Relaxed surfaces of Pt5GeSc (P4/mmm)

Miller indices refer to the conventional cell with roughly a = 4.0 Å, c = 7.2 Å. A slab's termination, or an adsorbate's site, needn't be the most stable one. Unless it was free, the lattice is the bulk crystal's, which may come from another functional.

A (001) slab (4 Ge, 20 Pt and 4 Sc atoms), relaxed in r2SCAN:
28
Lattice="5.622 0 0 0 5.622 0 0 0 29.1752" pbc="T T F"
Ge 0 0 7.727
Pt 1.462 1.462 9.033
Pt 4.16 1.462 9.033
Pt 1.462 4.16 9.033
Pt 4.16 4.16 9.033
Pt 0 0 10.987
Sc 2.811 0 11.011
Sc 0 2.811 11.011
Pt 2.811 2.811 11.045
Pt 1.399 1.399 13.036
Pt 4.223 1.399 13.036
Pt 1.399 4.223 13.036
Pt 4.223 4.223 13.036
Ge 0 0 14.608
Ge 2.811 2.811 14.568
Pt 1.412 1.412 16.139
Pt 4.21 1.412 16.139
Pt 1.412 4.21 16.139
Pt 4.21 4.21 16.139
Pt 0 0 18.13
Sc 2.811 0 18.164
Sc 0 2.811 18.164
Pt 2.811 2.811 18.188
Pt 1.349 1.349 20.142
Pt 4.273 1.349 20.142
Pt 1.349 4.273 20.142
Pt 4.273 4.273 20.142
Ge 2.811 2.811 21.448

A (001) slab (2 Ge, 10 Pt and 2 Sc atoms), relaxed in r2SCAN with the first 7 atoms held:
14
Lattice="3.9753 0 0 0 3.9753 0 0 0 27.6217" pbc="T T F"
Pt 0 0 11.019
Sc 1.988 1.988 11.019
Pt 1.988 0 13.034
Pt 0 1.988 13.034
Ge 0 0 14.588
Pt 1.988 0 16.141
Pt 0 1.988 16.141
Ge 0 0 7.526
Pt 1.988 0 8.988
Pt 0 1.988 8.988
Pt 0 0 18.163
Sc 1.988 1.988 18.173
Pt 1.988 0 20.069
Pt 0 1.988 20.069

A (112) slab (5 Ge, 25 Pt and 5 Sc atoms), relaxed in r2SCAN:
35
Lattice="5.622 0 0 0 9.0858 0 0 0 24.0188" pbc="T T F"
Pt 1.35 3.15 7.488
Pt 4.272 3.15 7.488
Ge 2.811 1.001 7.557
Pt 0 5.53 7.588
Sc 2.811 5.579 7.637
Pt 1.415 7.988 7.775
Pt 4.207 7.988 7.775
Pt 1.417 1.361 9.648
Pt 4.205 1.361 9.648
Sc 0 3.836 9.787
Pt 2.811 3.821 9.795
Ge 0 8.393 9.784
Pt 1.406 6.289 9.977
Pt 4.216 6.289 9.977
Pt 1.404 8.775 11.864
Pt 4.218 8.775 11.864
Pt 0 2.128 12.009
Sc 2.811 2.128 12.009
Ge 2.811 6.671 12.009
Pt 1.404 4.568 12.154
Pt 4.218 4.568 12.154
Pt 1.406 7.054 14.042
Pt 4.216 7.054 14.042
Sc 0 0.421 14.232
Pt 2.811 0.436 14.224
Ge 0 4.95 14.235
Pt 1.417 2.896 14.371
Pt 4.205 2.896 14.371
Pt 1.415 5.355 16.244
Pt 4.207 5.355 16.244
Pt 0 7.812 16.431
Sc 2.811 7.764 16.382
Pt 1.35 1.107 16.531
Pt 4.272 1.107 16.531
Ge 2.811 3.255 16.462

A (113) slab (12 Ge, 60 Pt and 12 Sc atoms), relaxed in r2SCAN:
84
Lattice="11.2439 0 0 2.811 11.048 0 0 0 25.7962" pbc="T T F"
Ge 11.25 2.632 7.545
Pt 1.561 4.51 7.787
Pt 9.688 4.503 7.782
Pt 4.238 4.518 7.875
Pt 7.004 4.514 7.87
Pt 2.814 6.794 8.371
Pt 8.433 6.777 8.375
Sc 11.248 6.772 8.435
Sc 5.621 6.813 8.486
Pt 4.231 9.114 9.05
Pt 7.023 9.097 9.035
Pt 9.843 9.069 9.014
Pt 12.638 9.086 9.03
Ge 2.865 0.122 9.196
Ge 8.379 0.102 9.17
Pt 9.806 2.145 9.465
Pt 1.438 2.155 9.478
Pt 4.274 2.215 9.536
Pt 6.97 2.208 9.527
Pt 11.243 4.539 10.152
Sc 2.822 4.593 10.19
Pt 5.624 4.566 10.217
Sc 8.423 4.584 10.185
Pt 9.836 6.945 10.844
Pt 12.65 6.95 10.845
Pt 4.209 6.972 10.883
Pt 7.04 6.966 10.883
Ge 2.812 9.076 11.081
Ge 8.434 9.073 11.074
Pt 1.419 0.095 11.332
Pt 4.216 0.095 11.345
Pt 7.03 0.087 11.318
Pt 9.823 0.086 11.305
Pt 2.803 2.438 11.99
Sc 5.623 2.434 12.004
Pt 8.442 2.433 11.971
Sc 11.242 2.429 11.976
Pt 1.4 4.8 12.615
Pt 4.221 4.801 12.644
Pt 7.027 4.799 12.642
Pt 9.841 4.798 12.613
Ge 5.624 6.915 12.914
Ge 11.242 6.919 12.883
Pt 4.222 9.033 13.181
Pt 7.025 9.036 13.183
Pt 9.839 9.035 13.154
Pt 12.645 9.033 13.152
Pt 11.252 0.348 13.806
Sc 2.813 0.356 13.82
Pt 5.613 0.353 13.825
Sc 8.432 0.351 13.792
Pt 1.392 2.691 14.464
Pt 4.232 2.7 14.491
Pt 7.025 2.698 14.478
Pt 9.839 2.691 14.451
Ge 2.81 4.757 14.715
Ge 8.432 4.761 14.722
Pt 9.826 6.868 14.913
Pt 12.657 6.861 14.914
Pt 4.215 6.884 14.951
Pt 7.03 6.889 14.952
Sc 2.8 9.241 15.606
Sc 8.443 9.25 15.612
Pt 5.623 9.295 15.644
Pt 11.242 9.267 15.579
Pt 1.373 0.63 16.318
Pt 4.249 0.641 16.331
Pt 7.085 0.577 16.269
Pt 9.781 0.571 16.26
Ge 5.675 2.684 16.626
Ge 11.19 2.664 16.6
Pt 1.391 4.72 16.746
Pt 4.227 4.748 16.766
Pt 9.842 4.736 16.762
Pt 7.023 4.764 16.782
Sc 11.245 7.021 17.31
Pt 2.808 7.04 17.426
Sc 5.618 7.062 17.361
Pt 8.432 7.056 17.421
Pt 9.862 9.32 17.926
Pt 12.628 9.316 17.921
Pt 4.061 9.324 18.009
Pt 7.178 9.331 18.014
Ge 2.805 0.154 18.251

A (111) slab (8 Ge, 40 Pt and 8 Sc atoms), relaxed in r2SCAN:
56
Lattice="5.622 0 0 0 15.3423 0 0 0 25.3618" pbc="T T F"
Ge 0 3.074 7.756
Pt 1.437 1.178 8.169
Pt 4.185 1.178 8.169
Pt 1.466 9.03 8.408
Pt 4.155 9.03 8.408
Pt 2.811 14.16 8.744
Pt 0 6.688 8.784
Sc 2.811 6.712 8.845
Sc 0 14.191 8.755
Pt 1.411 4.341 9.273
Pt 4.211 4.341 9.273
Pt 1.484 11.866 9.303
Pt 4.138 11.866 9.303
Ge 2.811 2.315 9.962
Ge 0 10.03 10.135
Pt 1.412 0.299 10.761
Pt 4.21 0.299 10.761
Pt 1.406 8.02 10.914
Pt 4.216 8.02 10.914
Sc 0 5.631 11.346
Pt 0 13.232 11.319
Sc 2.811 13.238 11.32
Pt 2.811 5.619 11.385
Pt 1.419 3.214 11.897
Pt 4.203 3.214 11.897
Pt 1.402 10.892 12.027
Pt 4.22 10.892 12.027
Ge 0 1.258 12.584
Ge 2.811 8.934 12.778
Pt 1.409 14.642 13.335
Pt 4.213 14.642 13.335
Pt 1.392 6.978 13.465
Pt 4.23 6.978 13.465
Pt 0 4.573 13.977
Sc 2.811 4.561 14.015
Sc 0 12.296 14.042
Pt 2.811 12.302 14.043
Pt 1.405 2.172 14.448
Pt 4.217 2.172 14.448
Pt 1.399 9.893 14.601
Pt 4.223 9.893 14.601
Ge 2.811 0.162 15.227
Ge 0 7.877 15.4
Pt 1.4 5.851 16.089
Pt 4.222 5.851 16.089
Pt 1.327 13.669 16.059
Pt 4.295 13.669 16.059
Sc 0 3.481 16.517
Pt 2.811 3.504 16.578
Sc 2.811 11.343 16.606
Pt 0 11.374 16.618
Pt 1.344 1.162 16.954
Pt 4.277 1.162 16.954
Pt 1.374 9.015 17.193
Pt 4.248 9.015 17.193
Ge 2.811 7.118 17.606
